Relaxed point defects in AlTaCo2 (P63/mmc)

Each is one defect in a periodic cell, named by the atoms that it adds and removes. Nearby atoms may have rearranged, and its site needn't be the most stable one. Unless it was free, the lattice is the bulk crystal's, which may come from another functional.

One Co vacancy (Al16Co31Ta16, net moment 1.8 μB), relaxed in r2SCAN:
63
Lattice="0 6.9796 -7.6012 8.1529 -6.9796 0 16.3058 -13.9592 -15.2024" pbc="T T T"
Co 22.422 -12.794 -22.08
Ta 20.381 -11.645 -20.917
Co 16.306 -9.299 -19.762
Co 14.249 -5.823 -19.752
Al 18.346 -10.465 -19.015
Co 22.432 -15.116 -18.278
Co 20.4 -11.635 -18.28
Ta 18.346 -12.785 -17.112
Ta 16.306 -9.302 -17.12
Ta 14.327 -5.778 -17.106
Co 14.259 -8.146 -15.96
Co 12.237 -4.669 -15.956
Co 16.306 -11.635 -15.925
Al 22.42 -17.45 -15.209
Al 20.38 -13.966 -15.233
Al 18.344 -10.47 -15.209
Co 20.376 -16.288 -14.481
Co 18.343 -12.794 -14.478
Co 16.306 -9.296 -14.479
Co 14.27 -5.816 -14.475
Ta 18.342 -15.122 -13.316
Ta 14.274 -8.147 -13.317
Ta 12.23 -4.666 -13.316
Ta 16.306 -11.644 -13.231
Co 12.233 -9.305 -12.159
Co 10.21 -5.823 -12.151
Co 8.153 -2.305 -12.149
Co 6.117 1.167 -12.15
Al 16.306 -13.899 -11.402
Al 14.314 -10.497 -11.424
Al 12.238 -6.99 -11.397
Al 10.145 -3.517 -11.424
Al 8.153 -0.003 -11.388
Co 18.332 -15.116 -10.677
Co 14.272 -8.172 -10.675
Co 12.211 -4.656 -10.679
Ta 12.233 -9.313 -9.521
Ta 10.132 -5.778 -9.504
Ta 8.153 -2.413 -9.509
Ta 6.113 1.174 -9.51
Co 10.2 -8.146 -8.359
Co 8.153 -4.664 -8.382
Co 6.128 -1.172 -8.361
Co 4.069 2.31 -8.355
Al 16.306 -13.957 -7.657
Al 14.278 -10.476 -7.64
Al 12.232 -6.987 -7.632
Al 10.18 -3.497 -7.64
Al 8.153 -0.004 -7.634
Co 12.236 -9.308 -6.88
Co 10.189 -5.816 -6.874
Co 8.153 -2.327 -6.878
Ta 10.184 -8.147 -5.715
Ta 8.153 -4.67 -5.728
Ta 6.117 -1.163 -5.715
Co 4.073 -2.326 -4.558
Co 2.036 1.167 -4.549
Al 6.112 -3.486 -3.812
Al 4.068 -0.01 -3.796
Co 10.187 -8.172 -3.074
Co 8.153 -4.659 -3.069
Ta 4.072 -2.333 -1.92
Co 2.025 -1.172 -0.76

One Ta vacancy (Al16Co32Ta15, net moment 0.5 μB), relaxed in r2SCAN:
63
Lattice="0 6.9796 -7.6012 8.1529 -6.9796 0 16.3058 -13.9592 -15.2024" pbc="T T T"
Al 16.306 -6.982 -22.705
Co 22.422 -12.794 -22.07
Ta 20.37 -11.64 -20.921
Co 14.277 -5.815 -19.771
Co 16.306 -9.316 -19.728
Al 20.4 -13.946 -19.027
Al 18.341 -10.471 -18.993
Co 22.429 -15.131 -18.274
Co 20.387 -11.631 -18.275
Ta 18.33 -12.784 -17.096
Ta 14.271 -5.817 -17.122
Ta 16.306 -9.303 -17.024
Co 12.214 -4.649 -15.95
Co 16.306 -11.667 -15.856
Co 14.253 -8.149 -15.942
Al 20.362 -13.948 -15.204
Al 16.306 -7.05 -15.183
Al 14.367 -10.443 -15.091
Al 18.244 -10.443 -15.091
Co 20.403 -16.289 -14.481
Co 18.342 -12.794 -14.468
Co 14.281 -5.815 -14.487
Ta 18.363 -15.151 -13.314
Co 16.306 -11.563 -13.297
Ta 14.267 -8.121 -13.304
Ta 12.241 -4.661 -13.32
Co 8.153 -2.348 -12.284
Co 10.181 -5.815 -12.169
Co 12.233 -9.295 -12.147
Co 6.112 1.17 -12.141
Al 16.306 -13.959 -11.495
Al 14.278 -10.475 -11.476
Al 10.18 -3.495 -11.476
Al 8.153 -0.021 -11.465
Al 12.211 -6.966 -11.426
Co 16.306 -11.644 -10.757
Co 18.335 -15.131 -10.673
Co 14.266 -8.154 -10.681
Co 12.224 -4.651 -10.673
Ta 8.153 -2.32 -9.566
Ta 12.224 -9.3 -9.51
Ta 10.187 -5.817 -9.521
Ta 6.128 1.176 -9.495
Co 8.153 -4.666 -8.401
Co 6.123 -1.175 -8.355
Co 10.205 -8.149 -8.341
Co 4.091 2.331 -8.349
Al 14.267 -10.474 -7.63
Al 10.191 -3.495 -7.63
Al 4.096 0.011 -7.603
Co 12.208 -9.309 -6.88
Co 10.177 -5.815 -6.886
Co 8.153 -2.338 -6.878
Ta 10.191 -8.121 -5.703
Ta 8.153 -4.661 -5.714
Ta 6.096 -1.192 -5.713
Co 4.072 -2.316 -4.546
Co 2.04 1.17 -4.539
Al 6.117 -3.491 -3.791
Co 10.192 -8.154 -3.08
Co 8.153 -4.666 -3.027
Ta 4.081 -2.321 -1.909
Co 2.029 -1.175 -0.754

One Al vacancy (Al15Co32Ta16, net moment 0.8 μB), relaxed in r2SCAN:
63
Lattice="0 6.9796 -7.6012 8.1529 -6.9796 0 16.3058 -13.9592 -15.2024" pbc="T T T"
Co 22.439 -12.814 -22.089
Ta 20.412 -11.654 -20.916
Co 16.306 -9.298 -19.733
Co 14.273 -5.817 -19.741
Al 18.349 -10.469 -19.003
Al 16.306 -6.985 -19.034
Co 22.419 -15.133 -18.252
Co 20.385 -11.636 -18.27
Ta 18.335 -12.803 -17.106
Ta 16.306 -9.345 -17.094
Ta 14.274 -5.812 -17.109
Co 12.242 -4.653 -15.956
Co 16.306 -11.682 -15.914
Co 14.269 -8.156 -15.938
Al 22.421 -17.459 -15.211
Al 18.344 -10.479 -15.211
Al 12.237 -6.98 -15.202
Co 18.326 -12.814 -14.487
Co 16.306 -9.302 -14.455
Co 14.269 -5.803 -14.467
Co 20.395 -16.285 -14.448
Ta 18.335 -15.115 -13.298
Ta 16.306 -11.663 -13.303
Ta 14.274 -8.147 -13.296
Ta 12.2 -4.675 -13.315
Co 6.113 1.173 -12.152
Co 12.232 -9.303 -12.135
Co 10.185 -5.817 -12.14
Co 8.153 -2.325 -12.141
Al 14.273 -10.469 -11.402
Al 12.229 -6.98 -11.402
Al 10.185 -3.49 -11.402
Co 18.346 -15.133 -10.651
Co 16.306 -11.634 -10.663
Co 14.273 -8.143 -10.664
Co 12.227 -4.656 -10.669
Ta 12.259 -9.285 -9.489
Ta 10.184 -5.812 -9.508
Ta 8.153 -2.296 -9.501
Ta 6.124 1.156 -9.505
Co 4.064 2.326 -8.355
Co 10.19 -8.156 -8.337
Co 8.153 -4.657 -8.349
Co 6.133 -1.145 -8.316
Al 8.153 -6.98 -7.601
Al 12.222 -6.98 -7.601
Al 6.115 -3.48 -7.592
Al 2.038 3.5 -7.592
Co 10.19 -5.803 -6.866
Co 8.153 -2.278 -6.889
Co 12.217 -9.306 -6.847
Ta 10.184 -8.147 -5.695
Ta 8.153 -4.614 -5.71
Ta 6.124 -1.156 -5.697
Co 2.04 1.173 -4.551
Co 4.074 -2.323 -4.534
Al 8.153 -6.975 -3.77
Al 6.11 -3.49 -3.801
Al 4.076 0 -3.801
Co 10.185 -8.143 -3.063
Co 8.153 -4.662 -3.07
Ta 4.047 -2.305 -1.888
Co 2.02 -1.145 -0.715
